Relaxed structures from a DFT study of benzotriazole adsorbed on amorphous SiO2 with 4.1 Si-CH3 per nm²

They can include metastable forms and reference structures, such as a clean host or a free molecule. Learned potentials proposed many of the starting structures, and made any amorphous part.

A slab (C12H29N3O54Si29), relaxed in r2SCAN+rVV10 with the first 34 atoms held:
127
Lattice="12.0481 0 0 -0.1842 12.0409 0 0 0 32" pbc="T T F"
H 6.495 8.504 5
H 1.397 2.37 5.221
H 5.891 4.253 5.189
H 11.44 11.547 5.236
O 0.269 11.591 5.618
O 0.771 2.226 5.933
O 8.161 3.645 6.092
H 10.633 4.226 6.212
Si 6.606 3.958 6.436
Si 6.571 8.685 6.449
Si 0.771 0.764 6.654
O 7.192 10.182 6.744
H 2.94 4.14 6.884
Si 9.444 3.98 7.027
O 5.941 2.668 7.147
O 7.549 7.546 7.092
O 5.076 8.57 7.086
O 2.237 0.405 7.21
O 6.488 5.182 7.481
O 9.145 0.083 7.704
O 11.695 0.874 7.784
O 9.067 5.368 7.81
O 3.884 10.753 7.875
O 9.703 2.679 7.951
Si 7.654 6.183 7.968
Si 7.948 10.878 8
Si 3.326 0.06 8.346
Si 10.2 1.178 8.301
Si 4.285 9.267 8.312
O 8.806 9.659 8.647
O 2.967 8.441 8.835
O 6.863 11.426 9.101
O 5.329 9.28 9.562
O 2.308 11.819 9.685
Si 2.999 4.304 8.331
O 3.018 5.898 8.476
O 4.47 1.163 8.658
Si 5.358 2.515 8.668
O 4.362 3.738 8.996
O 1.768 3.636 9.15
O 7.335 6.442 9.536
Si 2.843 7.031 9.584
O 6.503 2.624 9.827
O 10.331 1.086 9.9
Si 9.219 9.477 10.204
O 1.402 6.808 10.292
O 10.697 10.045 10.431
O 11.698 3.28 10.567
O 4.137 7.034 10.589
Si 1.267 3.347 10.667
O 9.038 7.966 10.722
Si 7.104 11.449 10.712
O 9.012 3.14 10.816
Si 10.437 2.335 10.929
Si 4.968 8.418 10.925
Si 7.572 2.4 11.033
Si 7.695 7.088 10.977
Si 2.015 0.327 11.124
O 7.924 0.835 11.062
O 8.201 10.349 11.093
O 1.965 1.963 11.189
O 0.327 11.865 11.337
O 6.411 7.967 11.502
O 1.656 4.608 11.647
Si 11.454 10.614 11.738
O 5.884 11.215 11.744
Si 1.147 6.166 11.768
O 3.938 9.292 11.807
H 4.715 5.555 12.104
O 8.004 6.008 12.12
O 0.337 9.37 12.174
O 2.781 11.696 12.256
O 10.744 1.773 12.398
O 11.706 6.201 12.407
O 7.055 2.717 12.544
H 4.148 2.641 12.686
O 1.93 7.22 12.738
Si 3.371 10.323 12.925
O 10.416 11.195 12.857
H 10.417 4.311 13.114
N 4.5 5.513 13.09
H 8.926 3.461 13.264
Si 1.165 8.559 13.306
Si 5.996 11.175 13.408
Si 10.333 0.654 13.499
C 3.91 3.107 13.633
Si 8.595 5.846 13.649
C 9.51 4.244 13.714
H 8.294 10.266 13.696
O 8.773 0.962 13.841
N 4.455 6.672 13.788
H 7.037 9.032 13.75
O 6.229 0.657 13.927
Si 7.362 1.798 13.905
C 4.07 4.475 13.851
O 2.257 9.598 13.851
O 4.551 10.678 13.936
Si 11.335 6.652 13.975
O 9.751 6.981 13.96
C 7.291 10.05 14.052
O 0.07 8.042 14.365
H 3.328 1.297 14.588
H 0.385 0.729 14.742
C 3.445 2.368 14.704
H 9.79 3.949 14.724
H 0.027 4.403 14.781
H 6.499 5.336 14.859
C 7.294 6.075 14.926
H 6.835 7.062 14.856
C 11.376 0.831 15
N 4.031 6.43 14.982
C 3.777 5.082 15.087
H 7.281 10.089 15.144
C -0.079 5.407 15.191
H 11.237 1.808 15.468
C 7.173 2.711 15.486
H 0.908 5.741 15.517
H 6.167 3.13 15.554
H 11.137 0.062 15.736
H 7.893 3.499 15.678
C 3.153 2.962 15.949
H 7.75 5.991 15.916
H 11.336 5.35 16.079
C 3.317 4.317 16.162
H 7.263 1.963 16.279
H 2.801 2.331 16.757
H 3.1 4.778 17.117

A slab (C12H29N3O54Si29), relaxed in r2SCAN+rVV10 with the first 34 atoms held:
127
Lattice="12.0481 0 0 -0.1842 12.0409 0 0 0 32" pbc="T T F"
H 6.495 8.504 5
H 1.397 2.37 5.221
H 5.891 4.253 5.189
H 11.44 11.547 5.236
O 0.269 11.591 5.618
O 0.771 2.226 5.933
O 8.161 3.645 6.092
H 10.633 4.226 6.212
Si 6.606 3.958 6.436
Si 6.571 8.685 6.449
Si 0.771 0.764 6.654
O 7.192 10.182 6.744
H 2.94 4.14 6.884
Si 9.444 3.98 7.027
O 5.941 2.668 7.147
O 7.549 7.546 7.092
O 5.076 8.57 7.086
O 2.237 0.405 7.21
O 6.488 5.182 7.481
O 9.145 0.083 7.704
O 11.695 0.874 7.784
O 9.067 5.368 7.81
O 3.884 10.753 7.875
O 9.703 2.679 7.951
Si 7.654 6.183 7.968
Si 7.948 10.878 8
Si 3.326 0.06 8.346
Si 10.2 1.178 8.301
Si 4.285 9.267 8.312
O 8.806 9.659 8.647
O 2.967 8.441 8.835
O 6.863 11.426 9.101
O 5.329 9.28 9.562
O 2.308 11.819 9.685
Si 2.993 4.304 8.334
O 2.981 5.897 8.49
O 4.468 1.165 8.659
Si 5.355 2.519 8.667
O 4.362 3.744 8.988
O 1.771 3.619 9.153
O 7.325 6.451 9.528
Si 2.839 7.034 9.597
O 6.504 2.623 9.822
O 10.326 1.08 9.9
Si 9.218 9.481 10.206
O 1.407 6.837 10.336
O 10.698 10.036 10.451
O 11.697 3.269 10.559
O 4.136 7.031 10.591
Si 1.265 3.341 10.669
O 9.035 7.969 10.716
Si 7.103 11.457 10.711
O 9.012 3.143 10.809
Si 10.433 2.332 10.927
Si 4.98 8.399 10.914
Si 7.571 2.408 11.029
Si 7.7 7.08 10.967
Si 2.013 0.324 11.124
O 7.922 0.84 11.065
O 8.197 10.352 11.094
O 1.966 1.959 11.2
O 0.323 11.87 11.336
O 6.416 7.952 11.515
O 1.632 4.607 11.648
O 5.88 11.225 11.742
Si 1.154 6.166 11.8
Si 11.454 10.621 11.751
O 3.975 9.253 11.852
O 8.047 5.985 12.079
O 0.363 9.392 12.191
O 2.774 11.667 12.251
O 10.736 1.779 12.399
O 11.714 6.221 12.445
O 7.062 2.728 12.54
H 4.192 2.652 12.688
H 4.314 5.121 12.818
O 1.954 7.207 12.789
Si 3.383 10.315 12.929
O 10.419 11.206 12.87
H 10.415 4.332 13.165
H 8.93 3.471 13.268
Si 1.164 8.558 13.322
Si 6.002 11.197 13.405
Si 10.331 0.669 13.51
C 3.916 3.153 13.607
Si 8.576 5.852 13.63
C 9.493 4.254 13.742
C 3.995 4.531 13.669
H 7.11 9.072 13.694
H 8.315 10.347 13.721
O 6.224 0.677 13.925
O 8.769 0.979 13.853
Si 7.359 1.821 13.907
O 2.295 9.56 13.873
O 4.563 10.68 13.942
Si 11.312 6.667 14.009
O 9.722 6.99 13.973
C 7.311 10.085 14.044
O 0.057 8.06 14.376
H 3.472 1.296 14.595
H 6.351 5.388 14.552
H 6.729 7.112 14.603
H 0.386 0.76 14.747
C 3.495 2.374 14.703
H 9.751 3.956 14.755
H 0.078 4.457 14.825
C 7.14 6.112 14.756
C 3.633 5.112 14.885
H 3.733 7.256 14.87
C 11.377 0.852 15.007
H 7.276 10.084 15.137
C 11.903 5.434 15.255
N 3.574 6.385 15.352
H 11.232 1.827 15.478
C 7.144 2.754 15.472
H 6.138 3.178 15.504
H 11.148 0.081 15.745
H 7.861 3.544 15.667
H 0.764 5.82 15.715
H 7.419 6.028 15.808
C 3.153 2.953 15.91
C 3.234 4.345 15.996
H 11.181 5.292 16.061
H 7.21 2.024 16.284
N 3.169 6.409 16.648
H 2.844 2.363 16.764
N 2.967 5.197 17.042

A slab (C12H29N3O54Si29), relaxed in r2SCAN+rVV10 with the first 34 atoms held:
127
Lattice="12.0481 0 0 -0.1842 12.0409 0 0 0 32" pbc="T T F"
H 6.495 8.504 5
H 1.397 2.37 5.221
H 5.891 4.253 5.189
H 11.44 11.547 5.236
O 0.269 11.591 5.618
O 0.771 2.226 5.933
O 8.161 3.645 6.092
H 10.633 4.226 6.212
Si 6.606 3.958 6.436
Si 6.571 8.685 6.449
Si 0.771 0.764 6.654
O 7.192 10.182 6.744
H 2.94 4.14 6.884
Si 9.444 3.98 7.027
O 5.941 2.668 7.147
O 7.549 7.546 7.092
O 5.076 8.57 7.086
O 2.237 0.405 7.21
O 6.488 5.182 7.481
O 9.145 0.083 7.704
O 11.695 0.874 7.784
O 9.067 5.368 7.81
O 3.884 10.753 7.875
O 9.703 2.679 7.951
Si 7.654 6.183 7.968
Si 7.948 10.878 8
Si 3.326 0.06 8.346
Si 10.2 1.178 8.301
Si 4.285 9.267 8.312
O 8.806 9.659 8.647
O 2.967 8.441 8.835
O 6.863 11.426 9.101
O 5.329 9.28 9.562
O 2.308 11.819 9.685
Si 2.998 4.306 8.334
O 2.994 5.899 8.487
O 4.469 1.164 8.659
Si 5.357 2.517 8.668
O 4.365 3.743 8.989
O 1.774 3.627 9.156
O 7.328 6.45 9.528
Si 2.841 7.033 9.596
O 6.505 2.617 9.827
O 10.333 1.084 9.9
Si 9.215 9.48 10.207
O 1.409 6.828 10.331
O 10.691 10.048 10.448
O 11.701 3.275 10.563
O 4.135 7.035 10.594
Si 1.269 3.348 10.673
O 9.041 7.967 10.713
Si 7.106 11.459 10.711
O 9.017 3.144 10.808
Si 10.438 2.335 10.928
Si 4.986 8.397 10.915
Si 7.578 2.404 11.03
Si 7.705 7.078 10.967
Si 2.009 0.33 11.119
O 7.936 0.838 11.061
O 8.186 10.343 11.095
O 1.967 1.963 11.2
O 0.324 11.869 11.339
O 6.423 7.953 11.511
O 1.641 4.608 11.656
O 5.879 11.248 11.746
Si 1.164 6.168 11.803
Si 11.451 10.621 11.752
O 3.999 9.263 11.862
O 8.048 5.986 12.081
O 0.348 9.384 12.188
O 2.78 11.679 12.24
O 10.739 1.78 12.4
O 7.075 2.718 12.544
O 11.725 6.216 12.453
H 4.38 4.867 12.706
H 4.312 2.393 12.825
O 1.958 7.224 12.776
Si 3.376 10.32 12.916
O 10.418 11.205 12.872
H 10.418 4.337 13.15
H 8.932 3.479 13.262
Si 1.165 8.563 13.319
Si 5.999 11.21 13.405
Si 10.345 0.669 13.516
C 4.052 4.381 13.618
Si 8.582 5.857 13.632
C 4.016 3 13.67
C 9.501 4.26 13.735
H 7.068 9.063 13.685
H 8.289 10.324 13.727
O 6.238 0.682 13.947
O 8.781 0.972 13.862
Si 7.381 1.825 13.918
O 2.28 9.589 13.859
O 4.534 10.743 13.943
Si 11.315 6.67 14.01
O 9.728 6.999 13.964
C 7.28 10.07 14.044
O 0.068 8.058 14.382
H 6.359 5.407 14.576
H 3.739 6.256 14.624
H 6.756 7.12 14.647
H 0.409 0.744 14.746
H 9.767 3.958 14.745
C 3.682 5.179 14.721
C 7.163 6.115 14.775
H 3.792 0.303 14.924
C 3.596 2.437 14.875
H 0.016 4.447 14.86
C 11.4 0.853 15.005
H 7.241 10.063 15.136
N 3.463 1.167 15.336
C 11.888 5.441 15.268
H 11.272 1.832 15.47
C 7.175 2.758 15.484
H 6.2 3.248 15.5
H 7.936 3.499 15.704
H 0.782 5.799 15.683
H 11.168 0.093 15.753
H 7.461 6.011 15.82
C 3.257 4.616 15.909
C 3.206 3.222 15.975
H 11.181 5.35 16.096
H 7.178 2.018 16.289
N 3.032 1.166 16.622
H 2.982 5.22 16.765
N 2.862 2.385 17.011

A slab (C12H29N3O54Si29), relaxed in r2SCAN+rVV10 with the first 34 atoms held:
127
Lattice="12.0481 0 0 -0.1842 12.0409 0 0 0 32" pbc="T T F"
H 6.495 8.504 5
H 1.397 2.37 5.221
H 5.891 4.253 5.189
H 11.44 11.547 5.236
O 0.269 11.591 5.618
O 0.771 2.226 5.933
O 8.161 3.645 6.092
H 10.633 4.226 6.212
Si 6.606 3.958 6.436
Si 6.571 8.685 6.449
Si 0.771 0.764 6.654
O 7.192 10.182 6.744
H 2.94 4.14 6.884
Si 9.444 3.98 7.027
O 5.941 2.668 7.147
O 7.549 7.546 7.092
O 5.076 8.57 7.086
O 2.237 0.405 7.21
O 6.488 5.182 7.481
O 9.145 0.083 7.704
O 11.695 0.874 7.784
O 9.067 5.368 7.81
O 3.884 10.753 7.875
O 9.703 2.679 7.951
Si 7.654 6.183 7.968
Si 7.948 10.878 8
Si 3.326 0.06 8.346
Si 10.2 1.178 8.301
Si 4.285 9.267 8.312
O 8.806 9.659 8.647
O 2.967 8.441 8.835
O 6.863 11.426 9.101
O 5.329 9.28 9.562
O 2.308 11.819 9.685
Si 2.995 4.308 8.335
O 2.991 5.902 8.474
O 4.468 1.165 8.662
Si 5.354 2.52 8.664
O 4.364 3.744 8.986
O 1.779 3.632 9.172
O 7.334 6.457 9.527
Si 2.852 7.029 9.595
O 6.506 2.621 9.818
O 10.329 1.085 9.902
Si 9.225 9.487 10.204
O 1.429 6.809 10.341
O 10.701 10.061 10.439
O 11.712 3.261 10.581
O 4.154 7.027 10.575
Si 1.282 3.345 10.69
O 9.048 7.976 10.715
Si 7.108 11.456 10.708
O 9.015 3.145 10.82
Si 10.438 2.333 10.932
Si 4.987 8.391 10.913
Si 7.572 2.409 11.023
Si 7.709 7.088 10.965
Si 2.028 0.326 11.129
O 7.924 0.842 11.065
O 8.204 10.357 11.094
O 1.992 1.962 11.216
O 0.341 11.871 11.363
O 6.431 7.965 11.512
O 1.647 4.594 11.686
O 5.884 11.228 11.739
Si 1.181 6.161 11.817
O 3.973 9.252 11.839
Si 11.459 10.62 11.75
O 8.069 5.99 12.071
O 0.343 9.376 12.184
O 2.813 11.683 12.244
O 10.722 1.776 12.409
O 11.727 6.213 12.444
O 7.037 2.719 12.533
O 1.956 7.225 12.791
Si 3.385 10.306 12.917
O 10.416 11.202 12.868
H 4.464 2.433 13.079
H 10.391 4.324 13.165
H 8.921 3.444 13.306
Si 1.163 8.562 13.321
Si 6 11.196 13.397
Si 10.317 0.659 13.509
Si 8.564 5.848 13.63
H 7.094 9.084 13.734
H 8.318 10.342 13.694
O 8.747 0.958 13.848
N 4.023 2.949 13.824
C 9.477 4.247 13.755
N 4.006 4.301 13.777
O 6.188 0.688 13.909
Si 7.351 1.813 13.897
O 2.265 9.605 13.857
O 4.568 10.664 13.935
Si 11.323 6.664 14
O 9.729 6.964 13.995
C 7.319 10.104 14.048
H 6.259 5.507 14.412
O 0.052 8.066 14.378
C 7.108 6.116 14.728
H 6.791 7.159 14.674
H 0.354 0.747 14.784
H 9.752 3.979 14.773
N 3.44 4.749 14.85
H 11.973 4.411 14.879
H 3.592 0.328 15.043
C 11.34 0.845 15.021
C 3.459 2.494 14.973
H 7.306 10.136 15.141
C -0.076 5.442 15.227
H 6.208 3.322 15.44
H 0.961 5.721 15.427
C 3.259 1.232 15.532
H 11.192 1.822 15.487
C 7.137 2.751 15.463
C 3.079 3.677 15.631
H 7.945 3.427 15.72
H 11.094 0.077 15.758
H 7.33 5.893 15.773
H 11.425 5.491 16.172
H 7.042 2.009 16.261
C 2.64 1.205 16.767
C 2.459 3.63 16.883
H 2.461 0.248 17.242
C 2.242 2.382 17.433
H 2.172 4.54 17.393
H 1.765 2.3 18.402
